Relaxed structures from a DFT study of gaseous NbH; name: niobium monohydride

They can include metastable forms and fragments. An ion may have rearranged or come apart. Learned potentials proposed many of the starting structures.

The neutral form of NbH (1 H and 1 Nb atoms, quintet), relaxed in ωB97X-D3(BJ):
2
pbc="F F F"
Nb 0.449 0.76 0.113
H -0.449 -0.76 -0.113

The cation of NbH (1 H and 1 Nb atoms, charge +1, quartet), relaxed in ωB97X-D3(BJ):
2
pbc="F F F"
Nb 0.453 0.726 0.116
H -0.453 -0.726 -0.116

The anion of NbH (1 H and 1 Nb atoms, charge -1, quartet), relaxed in ωB97X-D3(BJ):
2
pbc="F F F"
Nb 0.469 0.781 0.111
H -0.469 -0.781 -0.111
